Relaxed crystal structures

CrTe (F-43m), relaxed in r2SCAN:
{"group": "F-43m", "cell": {"a": 6.243}, "sites": [["Cr", "4a", 0, 0, 0], ["Te", "4c", 0.25, 0.25, 0.25]]}
